Relaxed surfaces of ScTeRuCu (F-43m)

Miller indices refer to the conventional cell with roughly a = 6.5 Å. A slab's termination, or an adsorbate's site, needn't be the most stable one. Unless it was free, the lattice is the bulk crystal's, which may come from another functional.

A (111) slab (8 Cu, 8 Ru, 8 Sc and 8 Te atoms), relaxed in r2SCAN+rVV10 with the first 14 atoms held:
32
Lattice="4.5231 0 0 0 7.8342 0 0 0 29.6724" pbc="T T F"
Ru 0 0 12.066
Ru 2.262 3.917 12.066
Sc 0 2.611 12.99
Sc 2.262 6.529 12.99
Cu 2.262 1.306 13.913
Cu 0 5.223 13.913
Te 0 0 14.836
Te 2.262 3.917 14.836
Ru 0 2.611 15.759
Ru 2.262 6.529 15.759
Sc 2.262 1.306 16.683
Sc 0 5.223 16.683
Cu 0 0 17.606
Cu 2.262 3.917 17.606
Te 0 2.61 7.63
Cu 2.262 6.742 8.196
Ru 0 5.262 8.491
Ru 2.262 1.573 8.657
Sc 2.262 4.196 9.287
Sc 0 7.806 9.297
Cu 0 2.633 10.238
Te 0 5.296 11.126
Te 2.262 1.229 11.205
Te 0 2.586 18.544
Te 2.262 6.425 18.505
Ru 2.262 1.262 19.234
Ru 0 5.163 19.492
Sc 0 0.018 20.424
Sc 2.262 3.627 20.463
Cu 2.262 6.223 21.178
Cu 0 5.39 21.868
Te 2.262 0.935 22.046

A (111) slab (4 Cu, 4 Ru, 4 Sc and 4 Te atoms), relaxed in r2SCAN+rVV10 with the first 6 atoms held:
16
Lattice="4.5231 0 0 -2.2615 3.9171 0 0 0 28.7491" pbc="T T F"
Sc 0 2.611 12.066
Cu 2.262 1.306 12.99
Te 0 0 13.913
Ru 0 2.611 14.836
Sc 2.262 1.306 15.759
Cu 0 0 16.683
Cu 0 2.611 7.526
Ru 2.262 1.306 7.639
Sc 0 0 8.544
Te 2.262 1.306 10.242
Ru 0 0 11.258
Te 0 2.611 17.607
Ru 2.262 1.306 18.413
Sc 0 0 19.451
Cu 0 2.611 21.062
Te 2.262 1.306 21.255

A (100) slab (10 Cu, 10 Ru, 10 Sc and 10 Te atoms), relaxed in r2SCAN+rVV10 with the first 20 atoms held:
40
Lattice="4.5231 0 0 0 9.0462 0 0 0 30.8916" pbc="T T F"
Te 0 0 12.247
Sc 2.262 2.262 12.247
Te 0 4.523 12.247
Sc 2.262 6.785 12.247
Cu 2.262 0 13.847
Ru 0 2.262 13.847
Cu 2.262 4.523 13.847
Ru 0 6.785 13.847
Sc 0 0 15.446
Te 2.262 2.262 15.446
Sc 0 4.523 15.446
Te 2.262 6.785 15.446
Ru 2.262 0 17.045
Cu 0 2.262 17.045
Ru 2.262 4.523 17.045
Cu 0 6.785 17.045
Te 0 0 18.644
Sc 2.262 2.262 18.644
Te 0 4.523 18.644
Sc 2.262 6.785 18.644
Cu 2.262 7.52 6.594
Sc 0 9.015 7.492
Ru 0 6.792 7.637
Te 2.262 2.36 9.055
Sc 0 4.58 9.236
Te 2.262 6.673 9.158
Cu 0 1.33 9.849
Cu 0 7.898 9.944
Ru 2.262 0.034 10.632
Ru 2.262 4.545 10.758
Ru 0 6.945 20.239
Cu 2.262 8.882 20.357
Ru 0 2.622 20.538
Cu 2.262 4.221 20.514
Sc 0 0.109 21.74
Ru 2.262 2.003 21.752
Te 2.262 6.566 21.77
Sc 0 4.604 22.079
Cu 0 2.267 23.203
Te 2.262 2.974 24.231

A (210) slab (16 Cu, 16 Ru, 16 Sc and 16 Te atoms), relaxed in r2SCAN+rVV10 with the first 20 atoms held:
64
Lattice="6.3966 0 0 0 14.3033 0 0 0 26.3426" pbc="T T F"
Sc 0 5.721 11.741
Te 3.198 5.721 11.741
Te 0 12.873 11.741
Sc 3.198 12.873 11.741
Cu 1.599 3.576 12.456
Ru 4.797 3.576 12.456
Ru 1.599 10.727 12.456
Cu 4.797 10.727 12.456
Sc 0 1.43 13.171
Te 3.198 1.43 13.171
Te 0 8.582 13.171
Sc 3.198 8.582 13.171
Ru 1.599 6.436 13.886
Cu 4.797 6.436 13.886
Cu 1.599 13.588 13.886
Ru 4.797 13.588 13.886
Te 0 4.291 14.602
Sc 3.198 4.291 14.602
Sc 0 11.443 14.602
Te 3.198 11.443 14.602
Te 3.191 4.182 7.28
Sc 2.938 11.425 7.824
Cu 0.911 3.156 7.922
Cu 0.057 11.127 7.968
Cu 5.479 4.69 8.336
Ru 1.837 9.194 8.444
Cu 4.656 9.399 8.382
Ru 4.972 2.09 8.516
Sc 3.319 6.827 8.709
Te 6.287 7.19 8.79
Te 3.23 14.286 8.867
Sc 0.074 0.029 8.97
Ru 4.792 12.064 9.581
Ru 1.396 5.081 9.685
Sc 3.201 3.076 10.12
Sc 0.116 10.008 10.363
Te 0.052 2.806 10.465
Te 3.186 10.075 10.457
Cu 1.843 7.673 10.695
Cu 4.497 0.957 10.987
Ru 4.665 7.945 11.041
Ru 1.69 0.795 11.07
Ru 1.466 2.067 15.302
Ru 4.888 9.218 15.272
Cu 1.299 9.055 15.355
Cu 5.041 2.339 15.647
Te 3.251 7.206 15.878
Te 6.385 14.24 15.886
Sc 3.314 0.004 15.98
Sc 0.003 6.936 16.222
Ru 4.595 4.931 16.658
Ru 1.594 12.252 16.761
Sc 3.273 9.984 17.373
Te 0.032 10.029 17.475
Te 3.089 2.822 17.553
Sc 0.12 3.186 17.633
Ru 1.774 7.922 17.826
Ru 5.035 0.819 17.898
Cu 1.458 0.613 17.96
Cu 2.281 5.322 18.007
Cu 4.11 6.857 18.421
Cu 3.256 13.188 18.374
Sc 6.137 12.89 18.519
Te 6.389 5.831 19.062
